Relaxed crystal structures

Dy2AgO4 (Cmce), relaxed in r2SCAN+rVV10:
{"group": "Cmce", "cell": {"a": 11.615, "b": 5.685, "c": 5.679}, "sites": [["Ag", "4a", 0, 0, 0], ["Dy", "8d", 0.3408, 0, 0], ["O", "8e", 0.25, 0.2384, 0.25], ["O", "8f", 0, 0.1741, 0.6744]]}

Gd2HgO4 (C2/m), relaxed in r2SCAN+rVV10:
{"group": "C2/m", "cell": {"a": 13.627, "b": 3.666, "c": 10.12, "beta": 122.21}, "sites": [["Gd", "4i", 0.1193, 0, 0.4601], ["Gd", "4i", 0.339, 0, 0.1995], ["Hg", "4i", 0.3873, 0, 0.8393], ["O", "4i", 0.0822, 0, 0.653], ["O", "4i", 0.267, 0, 0.3861], ["O", "4i", 0.2993, 0, 0.9454], ["O", "4i", 0.4651, 0, 0.7204]]}

NiFe2O4 (Imma), relaxed in r2SCAN+rVV10:
{"group": "Imma", "cell": {"a": 5.871, "b": 5.869, "c": 8.239}, "sites": [["Ni", "4a", 0, 0, 0], ["Fe", "4c", 0.25, 0.25, 0.25], ["Fe", "4e", 0, 0.25, 0.6225], ["O", "8h", 0, 0.0135, 0.2479], ["O", "8i", 0.24, 0.25, 0.0081]]}

NiFe2O4 (P4122), relaxed in r2SCAN+rVV10:
{"group": "P4_122", "cell": {"a": 5.853, "c": 8.288}, "sites": [["Ni", "4a", 0, 0.2504, 0], ["Fe", "4b", 0.5, 0.2422, 0], ["Fe", "4c", 0.2492, 0.2492, 0.375], ["O", "8d", 0.9879, 0.2529, 0.246], ["O", "8d", 0.5098, 0.2546, 0.2423]]}

MnGa2O4 (Fd-3m), relaxed in r2SCAN+rVV10:
{"group": "Fd-3m", "origin": 2, "cell": {"a": 8.419}, "sites": [["Mn", "8a", 0.125, 0.125, 0.125], ["Ga", "16d", 0.5, 0.5, 0.5], ["O", "32e", 0.2637, 0.2637, 0.2637]]}
